Relaxed structures from a DFT study of interstitial H at the coherent twin boundary on (111) in BAs (F-43m)

They can include metastable forms and reference structures, such as a clean host or a free molecule. Learned potentials proposed many of the starting structures, and made any amorphous part.

A guest at one site (As144B144H, charge +1), relaxed in r2SCAN:
289
Lattice="10.1496 -5.8599 0 0 11.7198 0 0 0 33.1905" pbc="T T T"
As 5.071 -2.926 2.035
As 8.456 -2.927 2.036
As 0 0.001 2.037
As 3.386 0.002 2.036
As 6.767 0.001 2.041
As 1.694 2.933 2.036
As 5.08 2.934 2.035
As 8.458 2.929 2.036
As 0 5.857 2.035
As 3.384 5.861 2.041
As 6.764 5.862 2.036
As 1.692 8.789 2.036
B 6.761 -3.902 2.718
B 1.694 -0.977 2.721
B 5.075 -0.975 2.731
B 8.458 -0.975 2.731
B 0 1.958 2.721
B 3.39 1.959 2.718
B 6.767 1.955 2.731
B 1.692 4.885 2.731
B 5.075 4.885 2.731
B 8.456 4.883 2.721
B 0 7.808 2.719
B 3.383 7.815 2.731
As 6.754 -3.898 4.783
As 1.697 -0.979 4.787
As 5.075 -0.974 4.804
As 8.457 -0.976 4.804
As 0 1.961 4.787
As 3.397 1.963 4.782
As 6.768 1.954 4.804
As 1.693 4.884 4.804
As 5.075 4.886 4.804
As 8.453 4.882 4.788
As 0 7.8 4.784
As 3.383 7.814 4.804
B 8.443 -4.873 5.449
B 1.709 0.988 5.445
B 0 9.75 5.449
B 3.384 -1.952 5.495
B 6.766 -1.951 5.495
B 5.076 0.979 5.495
B 8.458 0.978 5.495
B 0 3.909 5.495
B 3.384 3.909 5.495
B 6.766 3.908 5.495
B 1.692 6.837 5.495
B 5.075 6.838 5.495
As 8.423 -4.861 7.511
As 1.729 0.999 7.505
As 0 9.727 7.512
As 3.385 -1.953 7.568
As 6.765 -1.951 7.569
As 5.076 0.979 7.569
As 8.458 0.977 7.569
As 0 3.91 7.568
As 3.384 3.908 7.569
As 6.764 3.907 7.568
As 1.691 6.837 7.569
As 5.074 6.839 7.569
B 0.001 0.002 7.904
B 5.076 -2.929 8.267
B 8.462 -2.928 8.263
B 3.381 -0.002 8.262
B 6.767 0.001 8.267
B 1.688 2.931 8.262
B 5.074 2.931 8.267
B 8.456 2.934 8.263
B 0 5.862 8.267
B 3.383 5.861 8.267
B 6.768 5.857 8.263
B 1.694 8.794 8.263
H 0.04 0.03 9.175
As 5.076 -2.929 10.362
As 8.463 -2.924 10.364
As 3.384 -0.005 10.364
As 6.766 0.001 10.363
As 1.687 2.935 10.364
As 5.073 2.93 10.362
As 8.452 2.933 10.364
As 0 5.863 10.362
As 3.383 5.861 10.363
As 6.764 5.855 10.364
As 1.698 8.793 10.364
As -0.001 0.001 10.767
B 8.417 -4.859 11.115
B 3.385 -1.953 11.067
B 6.765 -1.953 11.064
B 1.732 1.001 11.12
B 5.074 0.979 11.064
B 8.459 0.977 11.064
B 0 3.91 11.067
B 3.384 3.906 11.064
B 6.764 3.906 11.067
B 1.69 6.837 11.064
B 5.075 6.839 11.064
B 0 9.721 11.115
As 3.386 -1.953 13.138
As 6.765 -1.949 13.136
As 5.078 0.978 13.136
As 8.457 0.975 13.136
As 0 3.911 13.138
As 3.385 3.911 13.136
As 6.764 3.907 13.137
As 1.693 6.835 13.136
As 5.072 6.838 13.136
As 8.441 -4.872 13.194
As 1.71 0.989 13.197
As 0 9.748 13.194
B 6.746 -3.893 13.845
B 1.7 -0.98 13.847
B 5.074 -0.973 13.828
B 8.457 -0.977 13.828
B 0 1.964 13.847
B 3.404 1.967 13.846
B 6.768 1.954 13.828
B 1.693 4.883 13.828
B 5.075 4.887 13.828
B 8.45 4.88 13.846
B 0 7.791 13.845
B 3.381 7.814 13.828
As 6.761 -3.902 15.913
As 1.696 -0.977 15.915
As 5.076 -0.974 15.9
As 8.457 -0.975 15.9
As 0 1.959 15.915
As 3.39 1.958 15.914
As 6.767 1.954 15.9
As 1.693 4.885 15.9
As 5.075 4.885 15.9
As 8.455 4.883 15.915
As 0 7.808 15.913
As 3.383 7.814 15.9
B 5.07 -2.926 16.594
B 8.455 -2.926 16.594
B 0 0.001 16.594
B 3.387 0.003 16.594
B 6.767 0.001 16.589
B 1.695 2.934 16.595
B 5.08 2.934 16.594
B 8.457 2.927 16.594
B 0 5.856 16.594
B 3.383 5.861 16.589
B 6.763 5.863 16.594
B 1.693 8.787 16.594
As 5.073 -2.927 18.664
As 8.457 -2.927 18.664
As 0 0.001 18.664
As 3.385 0.002 18.664
As 6.767 0.001 18.66
As 1.693 2.933 18.664
As 5.077 2.933 18.664
As 8.458 2.93 18.664
As 0 5.859 18.664
As 3.384 5.861 18.66
As 6.765 5.862 18.664
As 1.692 8.79 18.664
B 8.457 -4.881 19.349
B 6.765 -1.951 19.35
B 1.693 0.978 19.349
B 5.076 0.979 19.35
B 8.458 0.977 19.35
B 3.385 3.909 19.35
B 1.692 6.836 19.35
B 5.074 6.839 19.35
B 0 9.767 19.349
B 3.383 -1.952 19.351
B 0 3.907 19.351
B 6.767 3.908 19.351
As 8.458 -4.882 21.419
As 3.383 -1.952 21.42
As 6.766 -1.951 21.419
As 1.692 0.978 21.419
As 5.076 0.978 21.419
As 8.458 0.978 21.419
As 0 3.908 21.42
As 3.384 3.908 21.419
As 6.767 3.908 21.42
As 1.692 6.837 21.419
As 5.075 6.838 21.419
As 0 9.768 21.419
B 6.766 -3.905 22.106
B 1.692 -0.975 22.106
B 5.075 -0.975 22.107
B 8.458 -0.976 22.107
B 0 1.955 22.106
B 3.384 1.955 22.106
B 6.767 1.955 22.107
B 1.692 4.884 22.107
B 5.075 4.885 22.107
B 8.458 4.885 22.106
B 0 7.814 22.106
B 3.383 7.815 22.107
As 6.767 -3.905 24.174
As 1.692 -0.975 24.175
As 5.075 -0.975 24.175
As 8.458 -0.975 24.175
As 0 1.955 24.175
As 3.384 1.955 24.174
As 6.767 1.955 24.175
As 1.692 4.885 24.175
As 5.075 4.885 24.175
As 8.459 4.885 24.175
As 0 7.815 24.174
As 3.383 7.815 24.175
B 5.075 -2.928 24.863
B 8.458 -2.929 24.863
B 0 0.001 24.863
B 3.383 0.002 24.863
B 6.767 0.001 24.863
B 1.692 2.931 24.863
B 5.075 2.931 24.863
B 8.458 2.931 24.863
B 0 5.861 24.863
B 3.383 5.861 24.863
B 6.767 5.861 24.863
B 1.692 8.791 24.863
As 5.075 -2.928 26.954
As 8.458 -2.929 26.954
As 0 0.001 26.954
As 3.383 0.002 26.954
As 6.767 0.001 26.954
As 1.692 2.931 26.954
As 5.075 2.931 26.954
As 8.458 2.931 26.954
As 0 5.861 26.954
As 3.383 5.861 26.954
As 6.767 5.861 26.954
As 1.692 8.791 26.954
B 6.767 -3.905 27.647
B 1.692 -0.975 27.647
B 5.075 -0.975 27.647
B 8.458 -0.975 27.647
B 0 1.955 27.647
B 3.384 1.955 27.647
B 6.767 1.955 27.647
B 1.692 4.885 27.647
B 5.075 4.885 27.647
B 8.459 4.885 27.647
B 0 7.815 27.647
B 3.384 7.815 27.647
As 6.766 -3.905 29.713
As 1.692 -0.975 29.713
As 5.075 -0.975 29.713
As 8.458 -0.975 29.713
As 0 1.954 29.713
As 3.384 1.955 29.713
As 6.767 1.955 29.713
As 1.692 4.884 29.713
As 5.075 4.885 29.713
As 8.459 4.885 29.713
As 0 7.814 29.713
As 3.383 7.815 29.713
B 8.458 -4.882 30.401
B 3.383 -1.952 30.4
B 6.766 -1.951 30.401
B 1.692 0.978 30.401
B 5.076 0.978 30.401
B 8.458 0.978 30.401
B 0 3.908 30.4
B 3.384 3.909 30.401
B 6.767 3.908 30.4
B 1.692 6.838 30.401
B 5.075 6.838 30.401
B 0 9.768 30.401
As 8.458 -4.882 32.47
As 3.383 -1.951 32.468
As 6.766 -1.951 32.47
As 1.692 0.978 32.47
As 5.076 0.979 32.47
As 8.458 0.977 32.47
As 0 3.907 32.468
As 3.384 3.909 32.47
As 6.768 3.909 32.468
As 1.692 6.837 32.47
As 5.074 6.839 32.47
As 0 9.767 32.47
B 5.073 -2.927 33.157
B 8.458 -2.927 33.157
B 0 0.002 33.158
B 3.385 0.002 33.157
B 6.767 0.002 33.161
B 1.693 2.932 33.157
B 5.078 2.933 33.157
B 8.458 2.93 33.158
B 0 5.859 33.157
B 3.384 5.861 33.161
B 6.766 5.862 33.158
B 1.693 8.79 33.157

A guest at one site (As144B144H, charge +1), relaxed in r2SCAN:
289
Lattice="10.1496 -5.8599 0 0 11.7198 0 0 0 33.1905" pbc="T T T"
As 0.312 0.181 1.916
As 8.464 -2.925 2.043
As 3.447 0.015 2.04
As 1.736 2.979 2.04
As 1.699 8.794 2.043
As 5.083 -2.93 2.05
As 6.774 -0.012 2.051
As 5.081 2.934 2.05
As 8.439 2.883 2.051
As 0.003 5.868 2.05
As 3.376 5.874 2.051
As 6.715 5.868 2.051
B 1.769 -0.976 2.743
B 8.467 -0.974 2.749
B 0.039 2.022 2.742
B 3.4 1.964 2.748
B 3.389 7.821 2.749
B 6.775 -3.905 2.755
B 5.102 -0.988 2.753
B 6.751 1.928 2.753
B 1.695 4.914 2.753
B 5.044 4.883 2.753
H 9.281 5.367 2.756
B 0.005 7.821 2.755
B 8.192 4.731 2.861
As 1.684 -0.97 4.818
As 5.069 -0.983 4.823
As 8.452 -0.981 4.82
As 0.001 1.944 4.818
As 6.754 1.938 4.828
As 10.144 1.948 4.823
As 3.382 1.953 4.821
As 1.683 4.883 4.823
As 5.055 4.881 4.828
As 3.376 7.811 4.82
As 6.758 7.812 4.823
As 8.398 4.849 4.896
B 6.761 -1.956 5.514
B 10.14 -1.958 5.509
B 1.691 0.977 5.511
B 5.065 0.967 5.516
B 8.452 0.971 5.513
B 3.369 3.904 5.516
B 10.138 3.898 5.507
B 1.686 6.835 5.514
B 5.066 6.835 5.513
B 8.444 6.832 5.507
B 3.374 9.762 5.509
B 6.716 3.878 5.553
As 6.759 -1.956 7.583
As 10.142 -1.958 7.581
As 1.686 0.974 7.583
As 5.065 0.971 7.586
As 8.451 0.972 7.583
As 3.372 3.903 7.586
As 6.743 3.894 7.608
As 10.143 3.903 7.583
As 1.685 6.833 7.583
As 5.067 6.834 7.583
As 8.451 6.834 7.583
As 3.374 9.763 7.581
B 8.45 -2.933 8.272
B 3.375 -0.005 8.273
B 6.759 -0.004 8.274
B 10.143 -0.004 8.271
B 1.683 2.927 8.273
B 5.056 2.92 8.287
B 8.449 2.925 8.274
B 3.376 5.857 8.274
B 6.757 5.856 8.274
B 10.143 5.857 8.271
B 1.685 8.786 8.272
B 5.067 8.787 8.271
As 8.452 -2.933 10.365
As 3.376 -0.003 10.367
As 6.76 -0.003 10.366
As 10.144 -0.004 10.365
As 1.684 2.927 10.367
As 5.064 2.925 10.374
As 8.453 2.926 10.367
As 3.377 5.857 10.366
As 6.76 5.858 10.367
As 10.144 5.857 10.365
As 1.685 8.787 10.366
As 5.068 8.788 10.365
B 6.76 -1.956 11.059
B 10.143 -1.956 11.059
B 1.685 0.974 11.059
B 5.068 0.972 11.062
B 8.453 0.973 11.059
B 3.375 3.904 11.062
B 6.76 3.903 11.059
B 10.144 3.904 11.059
B 1.686 6.834 11.059
B 5.068 6.835 11.059
B 8.452 6.834 11.059
B 3.377 9.764 11.059
As 6.762 -1.955 13.127
As 10.145 -1.955 13.127
As 1.687 0.975 13.127
As 5.07 0.974 13.129
As 8.454 0.975 13.127
As 3.378 3.905 13.129
As 6.762 3.905 13.128
As 10.146 3.905 13.127
As 1.687 6.835 13.127
As 5.071 6.835 13.127
As 8.454 6.835 13.127
As 3.379 9.765 13.127
B 10.146 -3.908 13.815
B 5.071 -0.979 13.816
B 8.454 -0.978 13.815
B 3.379 1.952 13.816
B 6.762 1.951 13.815
B 10.146 1.952 13.815
B 1.687 4.882 13.816
B 5.071 4.882 13.815
B 8.454 4.882 13.815
B 3.379 7.812 13.815
B 6.763 7.812 13.815
B 1.688 10.742 13.815
As 10.148 -3.907 15.886
As 5.073 -0.978 15.887
As 8.456 -0.977 15.886
As 3.381 1.953 15.887
As 6.764 1.953 15.886
As 10.148 1.953 15.886
As 1.689 4.883 15.887
As 5.073 4.883 15.886
As 8.456 4.883 15.886
As 3.381 7.813 15.886
As 6.764 7.813 15.886
As 1.69 10.743 15.886
B 8.456 -2.93 16.575
B 3.381 0 16.575
B 6.764 0 16.575
B 10.147 0 16.575
B 1.69 2.93 16.575
B 5.073 2.93 16.575
B 8.456 2.93 16.575
B 3.381 5.86 16.575
B 6.765 5.86 16.575
B 10.148 5.86 16.575
B 1.69 8.79 16.575
B 5.073 8.789 16.575
As 5.075 -2.929 18.646
As 8.458 -2.929 18.646
As 0 0.001 18.646
As 3.383 0.001 18.646
As 6.766 0.001 18.646
As 1.692 2.931 18.646
As 5.075 2.931 18.646
As 8.458 2.931 18.646
As 0 5.861 18.646
As 3.383 5.861 18.646
As 6.767 5.861 18.646
As 1.692 8.791 18.646
B 8.458 -4.882 19.335
B 3.383 -1.952 19.335
B 6.767 -1.952 19.335
B 1.692 0.978 19.335
B 5.075 0.978 19.335
B 8.458 0.978 19.335
B 0 3.908 19.335
B 3.383 3.908 19.335
B 6.767 3.908 19.335
B 1.692 6.838 19.335
B 5.075 6.837 19.335
B 0 9.767 19.335
As 8.46 -4.881 21.405
As 3.385 -1.951 21.405
As 6.769 -1.951 21.405
As 1.694 0.979 21.405
As 5.077 0.979 21.405
As 8.46 0.979 21.405
As 0.002 3.909 21.405
As 3.385 3.909 21.405
As 6.769 3.909 21.405
As 1.694 6.839 21.405
As 5.077 6.839 21.405
As 0.002 9.769 21.405
B 6.769 -3.904 22.094
B 1.694 -0.975 22.094
B 5.077 -0.975 22.094
B 8.46 -0.974 22.094
B 0.002 1.955 22.094
B 3.386 1.955 22.094
B 6.769 1.955 22.094
B 1.694 4.886 22.094
B 5.077 4.886 22.094
B 8.461 4.885 22.094
B 0.002 7.815 22.094
B 3.386 7.815 22.094
As 6.771 -3.903 24.164
As 1.696 -0.973 24.164
As 5.079 -0.973 24.164
As 8.463 -0.973 24.164
As 0.004 1.957 24.164
As 3.388 1.957 24.164
As 6.771 1.957 24.164
As 1.696 4.887 24.164
As 5.079 4.887 24.164
As 8.463 4.887 24.164
As 0.005 7.817 24.164
As 3.388 7.817 24.164
B 5.08 -2.927 24.855
B 8.463 -2.926 24.855
B 0.005 0.003 24.855
B 3.388 0.003 24.854
B 6.771 0.003 24.855
B 1.696 2.934 24.854
B 5.08 2.934 24.854
B 8.463 2.934 24.854
B 0.005 5.864 24.855
B 3.388 5.863 24.855
B 6.771 5.863 24.854
B 1.696 8.793 24.855
As 5.082 -2.926 26.948
As 8.464 -2.925 26.947
As 0.006 0.004 26.947
As 3.39 0.004 26.947
As 6.773 0.005 26.947
As 1.698 2.935 26.947
As 5.083 2.935 26.946
As 8.465 2.935 26.947
As 0.006 5.865 26.948
As 3.39 5.865 26.947
As 6.773 5.865 26.947
As 1.698 8.794 26.947
B 6.774 -3.902 27.643
B 1.699 -0.972 27.642
B 5.082 -0.972 27.643
B 8.465 -0.971 27.643
B 0.006 1.958 27.642
B 3.391 1.959 27.639
B 6.774 1.959 27.642
B 1.699 4.889 27.643
B 5.083 4.889 27.642
B 8.465 4.888 27.643
B 0.007 7.819 27.643
B 3.391 7.818 27.643
As 6.774 -3.9 29.711
As 1.701 -0.974 29.708
As 5.084 -0.971 29.709
As 8.466 -0.971 29.711
As 0.007 1.961 29.708
As 3.399 1.963 29.705
As 6.777 1.959 29.708
As 1.7 4.89 29.709
As 5.084 4.89 29.708
As 8.465 4.888 29.711
As 0.008 7.818 29.711
As 3.392 7.818 29.711
B 8.466 -4.879 30.4
B 3.394 -1.948 30.401
B 6.776 -1.948 30.402
B 1.704 0.985 30.381
B 5.087 0.983 30.398
B 8.467 0.983 30.402
B 0.009 3.914 30.401
B 3.394 3.915 30.398
B 6.774 3.912 30.401
B 1.7 6.843 30.402
B 5.084 6.842 30.402
B 0.007 9.772 30.4
As 1.736 1.003 32.448
As 8.459 -4.87 32.473
As 3.396 -1.949 32.472
As 6.775 -1.946 32.472
As 5.095 0.985 32.467
As 8.469 0.982 32.473
As 0.009 3.917 32.472
As 3.399 3.921 32.467
As 6.772 3.911 32.472
As 1.701 6.842 32.472
As 5.084 6.844 32.473
As 0.012 9.762 32.473
B 0.019 0.012 33.11
B 5.087 -2.924 33.169
B 8.468 -2.92 33.165
B 3.409 0.005 33.159
B 6.779 0.004 33.169
B 5.082 2.935 33.168
B 8.459 2.938 33.168
B 1.708 2.952 33.159
B 0.01 5.869 33.169
B 3.392 5.869 33.169
B 6.773 5.858 33.168
B 1.705 8.795 33.165

A guest at one site (As144B144H, charge +1), relaxed in r2SCAN:
289
Lattice="10.1496 -5.8599 0 0 11.7198 0 0 0 33.1905" pbc="T T T"
H 0.204 0.151 0.877
As 5.071 -2.929 2.054
As 8.451 -2.933 2.059
As 3.379 0.008 2.056
As 6.764 -0.001 2.054
As 10.148 -0.003 2.054
As 1.696 2.923 2.057
As 5.075 2.931 2.054
As 8.462 2.921 2.054
As 3.381 5.859 2.054
As 6.76 5.868 2.054
As 1.685 8.785 2.059
As 10.145 5.857 2.448
B 5.071 -0.977 2.749
B 1.689 4.881 2.749
B 6.762 -3.904 2.755
B 10.147 -3.861 2.815
B 8.458 -0.977 2.752
B 3.385 1.955 2.755
B 6.764 1.953 2.75
B 5.073 4.882 2.75
B 8.415 4.859 2.789
B -0.001 7.809 2.755
B 3.383 7.814 2.752
B 1.729 10.719 2.812
As 6.763 -3.904 4.828
As 5.077 -0.975 4.825
As 8.456 -0.973 4.826
As 3.385 1.955 4.829
As 6.765 1.951 4.825
As 1.693 4.886 4.825
As 5.072 4.884 4.825
As 0 7.81 4.828
As 3.385 7.811 4.826
As 1.709 -0.986 4.887
As 0 1.976 4.889
As 8.446 4.877 4.877
B 8.45 -4.877 5.537
B 3.404 -1.964 5.537
B 6.768 -1.951 5.518
B 1.7 0.982 5.539
B 5.075 0.976 5.518
B 8.457 0.979 5.518
B 0 3.932 5.538
B 3.382 3.908 5.518
B 6.749 3.897 5.53
B 1.693 6.838 5.518
B 5.075 6.835 5.518
B 0.001 9.758 5.536
As 8.454 -4.881 7.604
As 3.39 -1.956 7.602
As 6.767 -1.951 7.589
As 1.696 0.98 7.605
As 5.076 0.977 7.589
As 8.457 0.978 7.59
As 0 3.915 7.603
As 3.383 3.909 7.589
As 6.763 3.905 7.599
As 1.693 6.837 7.589
As 5.074 6.837 7.59
As 0 9.763 7.603
B 5.08 -2.932 8.284
B 8.458 -2.925 8.284
B 0 0.001 8.283
B 3.388 0 8.285
B 6.767 0.001 8.279
B 1.693 2.935 8.285
B 5.071 2.929 8.282
B 8.455 2.928 8.284
B 0 5.867 8.285
B 3.384 5.861 8.279
B 6.763 5.86 8.284
B 1.695 8.788 8.284
As 5.077 -2.93 10.375
As 8.458 -2.927 10.375
As 0 0.001 10.375
As 3.385 0.001 10.376
As 6.767 0.001 10.372
As 1.693 2.933 10.376
As 5.074 2.93 10.374
As 8.457 2.93 10.375
As 0 5.864 10.375
As 3.384 5.861 10.372
As 6.765 5.86 10.375
As 1.693 8.79 10.375
B 8.458 -4.882 11.066
B 3.385 -1.953 11.067
B 6.767 -1.951 11.067
B 1.693 0.978 11.066
B 5.076 0.978 11.067
B 8.458 0.978 11.067
B 0 3.909 11.067
B 3.384 3.909 11.067
B 6.766 3.907 11.067
B 1.693 6.837 11.067
B 5.075 6.837 11.067
B 0 9.767 11.066
As 8.458 -4.882 13.133
As 3.384 -1.952 13.133
As 6.767 -1.952 13.133
As 1.692 0.978 13.133
As 5.076 0.978 13.133
As 8.458 0.978 13.133
As 0.001 3.908 13.133
As 3.384 3.908 13.133
As 6.767 3.908 13.133
As 1.693 6.838 13.133
As 5.075 6.838 13.133
As 0.001 9.768 13.133
B 6.767 -3.905 13.819
B 1.692 -0.975 13.819
B 5.075 -0.975 13.82
B 8.459 -0.975 13.82
B 0.001 1.955 13.819
B 3.384 1.955 13.819
B 6.767 1.955 13.82
B 1.692 4.885 13.82
B 5.075 4.885 13.82
B 8.458 4.884 13.819
B 0.001 7.814 13.819
B 3.384 7.814 13.82
As 6.767 -3.905 15.889
As 1.692 -0.975 15.889
As 5.076 -0.975 15.889
As 8.459 -0.975 15.889
As 0.001 1.955 15.889
As 3.384 1.955 15.889
As 6.767 1.955 15.89
As 1.692 4.885 15.889
As 5.076 4.885 15.889
As 8.459 4.885 15.889
As 0.001 7.815 15.889
As 3.384 7.815 15.889
B 5.075 -2.929 16.577
B 8.459 -2.929 16.577
B 0.001 0.001 16.576
B 3.384 0.001 16.576
B 6.767 0.001 16.577
B 1.692 2.931 16.576
B 5.075 2.931 16.577
B 8.459 2.931 16.576
B 0.001 5.861 16.577
B 3.384 5.861 16.577
B 6.767 5.861 16.576
B 1.692 8.791 16.577
As 5.076 -2.928 18.646
As 8.459 -2.929 18.646
As 0.001 0.001 18.646
As 3.384 0.001 18.646
As 6.767 0.001 18.646
As 1.692 2.931 18.646
As 5.076 2.931 18.646
As 8.459 2.932 18.646
As 0.001 5.861 18.646
As 3.384 5.861 18.646
As 6.767 5.861 18.646
As 1.692 8.791 18.646
B 8.459 -4.882 19.334
B 3.384 -1.952 19.334
B 6.767 -1.952 19.334
B 1.692 0.978 19.334
B 5.076 0.978 19.334
B 8.459 0.978 19.333
B 0.001 3.908 19.334
B 3.384 3.908 19.334
B 6.767 3.908 19.334
B 1.692 6.838 19.334
B 5.076 6.838 19.333
B 0.001 9.768 19.334
As 8.459 -4.882 21.403
As 3.384 -1.952 21.403
As 6.767 -1.952 21.403
As 1.693 0.978 21.403
As 5.076 0.978 21.403
As 8.459 0.978 21.402
As 0.001 3.908 21.403
As 3.384 3.908 21.403
As 6.767 3.908 21.403
As 1.693 6.838 21.403
As 5.076 6.838 21.402
As 0.001 9.768 21.403
B 6.767 -3.905 22.091
B 1.692 -0.975 22.091
B 5.076 -0.975 22.091
B 8.458 -0.975 22.091
B 0.001 1.955 22.091
B 3.384 1.955 22.091
B 6.768 1.954 22.09
B 1.693 4.885 22.091
B 5.075 4.885 22.09
B 8.459 4.885 22.091
B 0.001 7.814 22.091
B 3.384 7.814 22.091
As 6.766 -3.904 24.159
As 1.693 -0.975 24.159
As 5.076 -0.975 24.158
As 8.459 -0.975 24.158
As 0.001 1.955 24.159
As 3.385 1.956 24.159
As 6.768 1.954 24.158
As 1.693 4.885 24.158
As 5.076 4.886 24.158
As 8.459 4.885 24.16
As 0.001 7.814 24.159
As 3.384 7.814 24.158
B 5.074 -2.927 24.848
B 8.458 -2.927 24.848
B 0.001 0.001 24.849
B 3.385 0.002 24.848
B 1.693 2.932 24.848
B 5.078 2.933 24.846
B 8.459 2.931 24.849
B 0.001 5.859 24.848
B 6.766 5.862 24.849
B 1.693 8.79 24.848
B 6.767 0.002 24.851
B 3.384 5.861 24.851
As 5.072 -2.927 26.939
As 8.456 -2.926 26.938
As 0.001 0.001 26.94
As 3.387 0.002 26.938
As 6.767 0.002 26.943
As 1.695 2.934 26.938
As 5.081 2.934 26.936
As 8.459 2.929 26.94
As 0.001 5.858 26.939
As 3.384 5.861 26.943
As 6.765 5.863 26.94
As 1.693 8.788 26.938
B 6.762 -3.902 27.629
B 1.695 -0.978 27.628
B 5.076 -0.975 27.639
B 8.459 -0.975 27.639
B 0 1.958 27.628
B 3.392 1.959 27.624
B 6.768 1.955 27.639
B 1.693 4.885 27.639
B 5.076 4.885 27.639
B 8.457 4.884 27.631
B 0.001 7.809 27.629
B 3.384 7.814 27.639
As 6.756 -3.899 29.69
As 1.698 -0.979 29.691
As 5.076 -0.975 29.708
As 8.458 -0.975 29.708
As 0 1.962 29.69
As 3.4 1.964 29.683
As 6.768 1.954 29.708
As 1.693 4.885 29.708
As 5.075 4.886 29.708
As 8.454 4.882 29.695
As 0.001 7.803 29.691
As 3.383 7.814 29.708
B 1.711 0.989 30.34
B 8.445 -4.874 30.359
B 3.385 -1.953 30.398
B 6.768 -1.952 30.401
B 5.076 0.978 30.399
B 8.459 0.978 30.4
B 0.001 3.91 30.398
B 3.384 3.909 30.399
B 6.766 3.907 30.398
B 1.693 6.839 30.401
B 5.076 6.838 30.4
B 0.001 9.753 30.362
As 8.425 -4.863 32.422
As 1.733 1.001 32.393
As 0 9.73 32.426
As 3.386 -1.955 32.471
As 6.767 -1.953 32.477
As 5.075 0.977 32.475
As 8.458 0.977 32.475
As 0 3.911 32.471
As 3.383 3.908 32.475
As 6.763 3.905 32.472
As 1.692 6.838 32.477
As 5.074 6.837 32.475
B 0.002 0.003 32.825
B 5.077 -2.93 33.172
B 8.467 -2.928 33.17
B 3.378 -0.006 33.163
B 6.766 0 33.171
B 1.683 2.929 33.164
B 5.072 2.929 33.171
B 8.452 2.935 33.167
B 0 5.863 33.172
B 3.383 5.861 33.171
B 6.767 5.854 33.166
B 1.697 8.797 33.17
